Relaxed point defects in In3GaO6 (Ia-3)

Each is one defect in a periodic cell, named by the atoms that it adds and removes. Nearby atoms may have rearranged, and its site needn't be the most stable one. Unless it was free, the lattice is the bulk crystal's, which may come from another functional.

One interstitial Br atom (BrGa8In24O48, charge -1), loosely relaxed in r2SCAN:
81
Lattice="0 0 -9.9355 0 9.9355 0 9.9355 0 0" pbc="T T T"
In 7.475 2.128 -9.918
In 2.46 2.839 -9.852
Ga 4.945 4.962 -9.915
O 3.776 1.314 -9.191
O 8.709 8.656 -9.246
O 6.282 3.695 -9.077
O 1.332 6.252 -9.106
O 8.606 5.7 -8.757
O 0.785 3.723 -8.714
O 4.19 8.615 -8.667
O 1.408 9.151 -8.745
O 6.298 0.829 -8.624
O 9.04 1.286 -8.63
O 3.664 4.118 -8.598
O 5.798 6.302 -8.643
In 9.852 7.296 -7.929
In 4.994 2.489 -7.834
In 2.969 0.062 -7.552
In 7.784 9.752 -7.533
In 2.074 4.932 -7.427
In 7.068 5.075 -7.425
In 9.892 2.556 -7.153
O 1.886 1.765 -7.093
In 4.982 7.49 -7.062
O 8.114 7.72 -6.894
O 5.792 3.683 -6.274
O 8.59 4.139 -6.309
O 3.632 5.827 -6.311
O 0.818 6.276 -6.269
O 4.286 1.313 -6.229
Br 0.631 9.236 -6.183
O 6.212 9.19 -6.186
O 8.54 1.346 -5.833
O 3.645 8.671 -5.849
O 1.209 3.756 -5.723
O 6.145 6.214 -5.743
In 2.562 2.199 -5.141
In 7.351 2.917 -4.995
Ga 4.897 4.971 -4.965
Ga 9.902 4.99 -4.956
In 2.487 7.074 -4.981
In 7.355 7.742 -4.954
Ga 4.98 0.036 -4.949
Ga 9.503 0.443 -4.519
O 3.639 3.693 -4.127
O 8.603 6.275 -4.075
O 6.333 1.303 -4.034
O 3.669 0.942 -3.674
O 0.913 1.402 -3.719
O 9.004 3.619 -3.696
O 1.255 5.75 -3.654
O 4.09 6.274 -3.667
O 1.658 8.451 -3.719
O 6.203 4.128 -3.624
O 5.823 8.612 -3.635
O 8.609 9.043 -3.627
In 4.958 2.503 -2.819
In 0.09 7.413 -2.812
In 2.833 4.964 -2.486
In 7.781 4.972 -2.489
In 2.207 0.033 -2.437
In 7.052 9.931 -2.422
In 0.018 2.554 -2.113
In 4.945 7.435 -2.116
O 8.685 0.898 -1.39
O 5.85 1.349 -1.266
O 4.078 3.655 -1.276
O 1.288 4.113 -1.325
O 6.234 5.833 -1.316
O 9.069 6.283 -1.323
O 0.85 8.648 -1.262
O 3.749 9.088 -1.309
O 1.345 1.332 -0.902
O 8.583 3.68 -0.896
O 3.634 6.248 -0.851
O 6.308 8.641 -0.849
Ga 9.915 4.956 -0.056
Ga 5.013 0.005 -0.009
In 7.445 7.078 -0.005
In 2.502 7.821 -0.011
Ga 0.059 9.927 -0.028

One interstitial Br atom (BrGa8In24O48, charge +1), loosely relaxed in r2SCAN:
81
Lattice="0 0 -9.9355 0 9.9355 0 9.9355 0 0" pbc="T T T"
Ga 4.949 0.014 -9.918
Ga 9.909 0.038 -9.926
In 7.441 2.144 -9.912
In 2.496 2.874 -9.91
Ga 0.001 5.014 -9.899
Ga 4.976 4.979 -9.934
O 3.638 1.304 -9.083
O 6.299 3.706 -9.075
O 1.342 6.263 -9.086
O 8.609 8.648 -9.064
O 9.115 1.328 -8.699
O 0.857 3.673 -8.654
O 5.844 6.289 -8.653
O 4.127 8.598 -8.682
O 6.213 0.863 -8.628
O 3.701 4.119 -8.61
O 8.649 5.833 -8.61
O 1.281 9.068 -8.591
In 9.931 7.406 -7.87
In 4.997 2.509 -7.823
In 2.928 0.004 -7.524
In 7.772 0.015 -7.504
In 2.135 4.985 -7.465
In 7.099 4.973 -7.443
In 9.868 2.555 -7.127
In 4.984 7.445 -7.111
O 1.361 0.889 -6.356
O 4.159 1.317 -6.285
O 5.836 3.657 -6.252
O 8.675 4.218 -6.251
O 3.736 5.797 -6.32
O 9.066 8.554 -6.268
O 6.281 9.04 -6.287
O 0.905 6.337 -6.25
O 8.382 1.464 -6.144
O 1.335 3.687 -5.887
O 3.648 8.651 -5.873
O 6.296 6.242 -5.826
Ga 0.532 9.441 -5.506
In 2.618 2.217 -5.07
In 7.45 2.865 -4.966
Ga 0.016 4.978 -4.97
Ga 5.017 4.956 -4.975
In 2.6 6.994 -4.974
Ga 4.987 9.919 -4.969
In 7.402 7.776 -4.938
O 6.322 1.265 -4.073
O 3.71 3.724 -4.129
O 8.656 6.285 -4.093
O 1.467 8.557 -4.137
Br 9.532 0.557 -3.656
O 3.731 0.848 -3.698
O 9.079 3.668 -3.656
O 1.321 5.781 -3.652
O 4.153 6.269 -3.675
O 5.784 8.597 -3.682
O 6.274 4.113 -3.637
O 1.25 1.84 -3.508
O 8.47 8.868 -3.396
In 4.984 2.5 -2.856
In 0.1 7.365 -2.796
In 2.886 4.953 -2.479
In 7.812 4.998 -2.488
In 6.916 0.008 -2.372
In 2.205 0.116 -2.433
In 4.955 7.442 -2.105
In 0.04 2.688 -1.971
O 4.108 3.645 -1.285
O 6.254 5.838 -1.326
O 9.083 6.31 -1.255
O 0.915 8.653 -1.333
O 3.696 9.098 -1.318
O 8.553 0.857 -1.248
O 5.744 1.366 -1.237
O 1.323 4.223 -1.243
O 3.651 6.258 -0.853
O 1.288 1.317 -0.823
O 8.587 3.752 -0.803
O 6.242 8.639 -0.808
In 7.444 7.096 -0.001
In 2.484 7.826 -0.013

One interstitial Br atom (BrGa8In24O48, charge +3), loosely relaxed in r2SCAN:
81
Lattice="0 0 -9.9355 0 9.9355 0 9.9355 0 0" pbc="T T T"
Ga 4.982 0.017 -9.927
In 2.618 3.003 -9.918
Ga 0.017 4.979 -9.92
Ga 4.99 4.989 -9.922
In 7.358 6.987 -9.895
In 2.571 7.755 -9.899
Br 0.713 0.713 -9.226
O 6.301 3.72 -9.064
O 3.641 1.308 -9.04
O 1.313 6.293 -9.043
O 8.55 8.603 -9.047
O 6.295 0.899 -8.629
O 0.899 3.641 -8.633
O 3.739 4.17 -8.568
O 8.649 5.801 -8.613
O 5.809 6.287 -8.625
O 4.142 8.636 -8.637
O 9.014 1.503 -8.547
O 1.396 9.01 -8.438
In 4.994 2.523 -7.783
In 9.872 7.364 -7.738
In 7.756 0.043 -7.369
In 2.159 4.995 -7.419
In 7.087 4.975 -7.416
In 3.004 0.022 -7.324
In 4.987 7.449 -7.058
In 0.022 2.619 -6.936
O 1.306 0.9 -6.302
O 8.664 4.165 -6.251
O 3.711 5.849 -6.276
O 9.063 8.646 -6.256
O 6.245 9.084 -6.268
O 4.169 1.374 -6.202
O 5.849 3.666 -6.23
O 0.877 6.301 -6.221
O 8.635 1.306 -5.8
O 1.374 3.739 -5.772
O 6.309 6.263 -5.816
O 3.689 8.665 -5.776
Ga 0.019 0.015 -4.96
Ga 4.988 0.018 -4.951
In 7.449 2.883 -4.951
Ga 0.018 4.991 -4.952
Ga 4.989 4.99 -4.951
In 2.524 7.087 -4.968
In 2.522 2.159 -4.947
In 7.45 7.812 -4.946
O 6.286 1.316 -4.132
O 3.665 3.711 -4.093
O 8.611 6.243 -4.123
O 1.326 8.648 -4.14
O 9.084 3.673 -3.695
O 1.315 5.809 -3.654
O 4.124 6.311 -3.678
O 5.817 8.612 -3.698
O 3.719 0.878 -3.639
O 0.898 1.314 -3.648
O 6.262 4.126 -3.631
O 8.673 9.066 -3.566
In 0.045 7.358 -2.951
In 4.975 2.527 -2.854
In 6.99 0.045 -2.583
In 2.201 9.87 -2.576
In 2.882 4.989 -2.492
In 7.812 4.993 -2.491
In 0.042 2.572 -2.185
In 4.995 7.449 -2.129
O 8.603 0.894 -1.39
O 5.802 1.326 -1.293
O 4.164 3.69 -1.277
O 1.306 4.139 -1.306
O 6.243 5.817 -1.33
O 9.065 6.375 -1.267
O 0.894 8.55 -1.338
O 3.685 9.063 -1.295
O 1.501 1.395 -0.929
O 8.647 3.684 -0.878
O 3.674 6.245 -0.856
O 6.377 8.673 -0.874
Ga 9.24 9.24 -0.701
In 7.364 2.204 -0.072

One interstitial Br atom (BrGa8In24O48, atomic moments summing to 0.9 μB), loosely relaxed in r2SCAN:
81
Lattice="0 0 -9.9355 0 9.9355 0 9.9355 0 0" pbc="T T T"
In 2.46 2.844 -9.864
Ga 4.948 4.962 -9.925
O 8.679 8.671 -9.284
O 3.747 1.298 -9.185
O 6.283 3.694 -9.079
O 1.339 6.251 -9.119
O 9.034 1.294 -8.654
O 0.794 3.727 -8.718
O 8.626 5.748 -8.725
O 5.81 6.306 -8.651
O 4.152 8.607 -8.679
O 1.313 9.09 -8.657
O 6.271 0.836 -8.642
O 3.669 4.108 -8.604
In 9.904 7.361 -7.939
In 4.988 2.487 -7.836
In 2.975 0.05 -7.551
In 7.756 9.791 -7.546
In 2.084 4.949 -7.444
In 7.079 5.046 -7.448
In 9.881 2.578 -7.174
O 1.8 1.672 -7.053
In 4.98 7.476 -7.074
O 8.273 7.877 -6.814
O 5.802 3.665 -6.274
O 8.598 4.134 -6.303
O 3.671 5.791 -6.325
O 0.847 6.299 -6.27
O 4.263 1.3 -6.238
O 6.185 9.163 -6.217
O 8.55 1.312 -5.871
Br 0.843 9.181 -5.916
O 6.191 6.208 -5.778
O 3.652 8.628 -5.833
O 1.225 3.774 -5.748
In 2.548 2.202 -5.14
Ga 4.972 0.012 -4.957
In 7.357 2.908 -4.999
Ga 4.931 4.954 -4.98
Ga 9.903 4.996 -4.969
In 2.538 6.994 -4.978
In 7.358 7.753 -4.964
Ga 9.455 0.507 -4.486
O 6.339 1.293 -4.056
O 3.635 3.691 -4.131
O 8.603 6.268 -4.08
O 1.606 8.486 -3.775
O 3.665 0.918 -3.686
O 0.895 1.421 -3.695
O 9.007 3.613 -3.701
O 4.108 6.257 -3.673
O 6.205 4.122 -3.635
O 1.264 5.79 -3.641
O 5.817 8.61 -3.646
O 8.615 9.059 -3.631
In 4.957 2.498 -2.837
In 0.041 7.405 -2.803
In 2.838 4.954 -2.481
In 7.775 4.963 -2.49
In 2.203 0.079 -2.418
In 7.035 9.928 -2.423
In 0.004 2.574 -2.094
In 4.95 7.429 -2.12
O 8.673 0.903 -1.409
O 5.834 1.346 -1.281
O 4.081 3.642 -1.28
O 1.279 4.12 -1.325
O 6.233 5.826 -1.319
O 9.063 6.282 -1.311
O 0.892 8.645 -1.292
O 3.724 9.083 -1.321
O 1.317 1.319 -0.867
O 8.578 3.696 -0.882
O 3.637 6.248 -0.861
O 6.282 8.642 -0.853
Ga 0.015 0.013 -0.035
Ga 4.996 0.006 -0.024
In 7.454 2.134 -0.005
Ga 9.916 4.978 -0.041
In 7.44 7.083 -0.006
In 2.501 7.819 -0.002

One interstitial Br atom (BrGa8In24O48, charge +2, atomic moments summing to 0.9 μB), loosely relaxed in r2SCAN:
81
Lattice="0 0 -9.9355 0 9.9355 0 9.9355 0 0" pbc="T T T"
Ga 0.015 4.975 -9.928
Ga 4.964 4.971 -9.931
In 7.361 6.992 -9.919
In 2.58 7.757 -9.906
O 6.279 3.724 -9.076
O 1.312 6.279 -9.057
O 8.517 8.59 -9.054
O 3.646 1.284 -9.041
Br 0.56 0.628 -8.868
O 6.262 0.885 -8.649
O 0.893 3.65 -8.617
O 3.707 4.133 -8.596
O 8.648 5.799 -8.618
O 5.809 6.274 -8.636
O 4.187 8.617 -8.647
O 8.849 1.709 -8.532
O 1.498 8.905 -8.407
In 4.983 2.519 -7.804
In 9.885 7.367 -7.752
In 7.752 0.085 -7.391
In 2.16 4.994 -7.439
In 7.087 4.967 -7.431
In 3.043 0.01 -7.336
In 5.004 7.443 -7.067
In 0.007 2.656 -6.919
O 1.337 0.893 -6.281
O 3.713 5.846 -6.285
O 9.073 8.666 -6.282
O 6.26 9.094 -6.277
O 4.185 1.373 -6.203
O 5.851 3.66 -6.241
O 8.654 4.195 -6.226
O 0.882 6.304 -6.221
O 8.65 1.315 -5.797
O 1.38 3.751 -5.765
O 6.318 6.262 -5.821
O 3.71 8.655 -5.777
Ga 0.03 0.018 -4.961
Ga 4.989 4.986 -4.958
In 2.524 7.093 -4.964
In 7.47 7.821 -4.97
Ga 5.001 0.015 -4.946
In 2.526 2.154 -4.95
In 7.456 2.88 -4.945
Ga 0.023 5.003 -4.937
O 6.302 1.308 -4.122
O 3.667 3.708 -4.098
O 8.617 6.256 -4.118
O 1.341 8.653 -4.117
O 3.73 0.87 -3.651
O 0.883 1.325 -3.708
O 9.098 3.669 -3.685
O 4.123 6.299 -3.684
O 5.834 8.601 -3.709
O 6.263 4.122 -3.637
O 1.314 5.825 -3.646
O 8.681 9.073 -3.603
In 4.97 2.516 -2.855
In 0.038 7.384 -2.925
In 7.014 0.02 -2.571
In 2.872 4.98 -2.483
In 7.82 4.99 -2.494
In 2.195 9.917 -2.544
In 0.069 2.555 -2.164
In 4.992 7.442 -2.141
O 8.599 0.891 -1.388
O 5.802 1.316 -1.308
O 4.14 3.665 -1.28
O 1.295 4.181 -1.293
O 6.235 5.803 -1.34
O 9.057 6.362 -1.274
O 0.896 8.546 -1.315
O 3.695 9.045 -1.311
O 1.536 1.423 -1.095
O 8.634 3.692 -0.897
O 3.674 6.239 -0.862
O 6.355 8.658 -0.893
Ga 9.357 9.36 -0.596
In 7.345 2.218 -0.092
Ga 4.979 0.005 -0.003
In 2.553 2.914 0
